Relaxed surfaces of N2ScTa (P63/mmc)

Miller indices refer to the conventional cell with roughly a = 3.1 Å, c = 10.6 Å. A slab's termination, or an adsorbate's site, needn't be the most stable one. Unless it was free, the lattice is the bulk crystal's, which may come from another functional.

A (10-10) slab (16 N, 8 Sc and 8 Ta atoms), relaxed in r2SCAN:
32
Lattice="3.0577 0 0 0 10.5906 0 0 0 26.375" pbc="T T F"
Ta 1.529 2.648 7.695
N 0 1.303 8.327
N 0 3.992 8.327
Sc 1.529 0.016 9.225
Sc 1.529 5.28 9.225
N 0 6.592 10.095
N 0 9.294 10.095
Ta 0 2.648 10.159
Ta 1.529 7.943 10.924
N 1.529 1.307 10.994
N 1.529 3.988 10.994
Sc 0 5.297 11.864
Sc 0 10.589 11.864
N 1.529 6.619 12.715
N 1.529 9.267 12.715
Ta 1.529 2.648 12.795
Ta 0 7.943 13.58
N 0 1.323 13.66
N 0 3.972 13.66
Sc 1.529 0.001 14.511
Sc 1.529 5.294 14.511
N 0 6.603 15.381
N 0 9.283 15.381
Ta 0 2.648 15.451
Ta 1.529 7.943 16.216
N 1.529 1.297 16.28
N 1.529 3.998 16.28
Sc 0 5.311 17.15
Sc 0 10.575 17.15
N 1.529 6.599 18.048
N 1.529 9.287 18.048
Ta 0 7.943 18.68

A (20-21) slab (32 N, 16 Sc and 16 Ta atoms), relaxed in r2SCAN with the first 28 atoms held:
64
Lattice="3.0577 0 0 1.5289 21.3461 0 0 0 27.2158" pbc="T T F"
N 1.529 13.911 11.391
Ta 1.529 1.861 11.664
Sc 3.058 9.852 11.773
Ta 1.529 17.843 11.883
N 1.529 5.792 12.155
N 3.058 0.428 12.374
Sc 3.058 15.106 12.43
N 1.529 8.438 12.486
N 3.058 3.074 12.705
Ta 1.529 12.37 12.978
Sc 3.058 20.361 13.087
Ta 3.058 7.006 13.197
N 1.529 16.301 13.469
Sc 1.529 4.269 13.744
N 3.058 10.937 13.688
N 1.529 18.947 13.8
N 3.058 13.583 14.019
Ta 3.058 1.532 14.292
Sc 1.529 9.523 14.401
Ta 3.058 17.514 14.511
N 3.058 5.464 14.783
N 1.529 0.1 15.002
N 3.058 8.11 15.114
Sc 1.529 14.778 15.058
N 1.529 2.746 15.333
Ta 3.058 12.041 15.605
Sc 1.529 20.032 15.715
Ta 1.529 6.677 15.824
N 3.058 3.526 7.737
Ta 1.529 13.001 7.953
Sc 1.529 4.781 8.418
N 3.058 11.584 8.412
N 3.058 14.259 8.75
Ta 3.058 2.251 9.159
Sc 1.529 10.183 9.151
N 3.058 6.084 9.529
N 1.529 0.769 9.638
Sc 1.529 15.422 9.815
N 3.058 8.775 9.862
N 1.529 3.412 10.12
Ta 3.058 12.691 10.388
Ta 1.529 7.323 10.518
Sc 1.529 20.738 10.453
N 3.058 16.61 10.866
Sc 3.058 4.623 11.12
N 1.529 11.253 11.05
N 3.058 19.299 11.191
N 3.058 15.963 16.102
N 1.529 10.603 16.287
N 3.058 18.637 16.441
Sc 3.058 3.894 16.501
N 1.529 13.273 16.624
Ta 1.529 1.113 16.815
Sc 3.058 9.198 17.01
Ta 1.529 17.195 17.102
N 1.529 5.164 17.462
Sc 3.058 14.458 17.673
N 1.529 21.149 17.65
N 1.529 7.825 17.783
Ta 3.058 6.417 18.25
Sc 3.058 19.726 18.349
N 1.529 15.629 18.742
N 1.529 18.3 19.078
Ta 3.058 16.886 19.534

A (10-11) slab (16 N, 8 Sc and 8 Ta atoms), relaxed in r2SCAN with the first 15 atoms held:
32
Lattice="3.0577 0 0 1.5289 10.9167 0 0 0 26.137" pbc="T T F"
Ta 1.529 6.635 10.98
Sc 3.058 3.852 11.194
Ta 1.529 1.07 11.408
N 1.529 10.479 11.941
N 1.529 4.914 12.369
Sc 3.058 8.99 12.479
N 3.058 2.149 12.588
N 1.529 7.5 13.016
Ta 3.058 5.993 13.549
Sc 1.529 3.21 13.763
Ta 3.058 0.427 13.977
N 3.058 9.837 14.51
N 3.058 4.271 14.938
Sc 1.529 8.347 15.048
N 1.529 1.507 15.157
N 3.058 3.213 7.72
Sc 1.529 4.375 8.551
Ta 3.058 1.763 8.964
N 1.529 0.233 9.263
N 3.058 5.519 9.83
Sc 1.529 9.678 9.909
N 1.529 2.793 10.059
N 3.058 8.171 10.468
N 3.058 6.882 15.603
Ta 1.529 5.368 16.081
Sc 3.058 2.514 16.447
Ta 3.058 10.635 16.428
N 1.529 9.237 17.099
N 1.529 3.665 17.548
Sc 3.058 7.746 17.622
N 1.529 6.258 18.189
Ta 3.058 4.811 18.471

A (0001) slab (8 N, 4 Sc and 4 Ta atoms), relaxed in r2SCAN:
16
Lattice="3.0577 0 0 0 5.2961 0 0 0 25.4906" pbc="T T F"
Sc 0 0.079 7.738
N 1.529 4.444 8.763
N 0 1.731 8.869
Ta 1.529 0.913 10.132
Ta 0 3.492 10.055
N 1.529 4.398 11.414
N 0 1.783 11.453
Sc 0 5.282 12.718
Sc 1.529 2.662 12.773
N 1.529 0.865 14.038
N 0 3.547 14.076
Ta 0 1.735 15.359
Ta 1.529 4.453 15.435
N 1.529 0.917 16.622
N 0 3.501 16.728
Sc 1.529 2.569 17.752
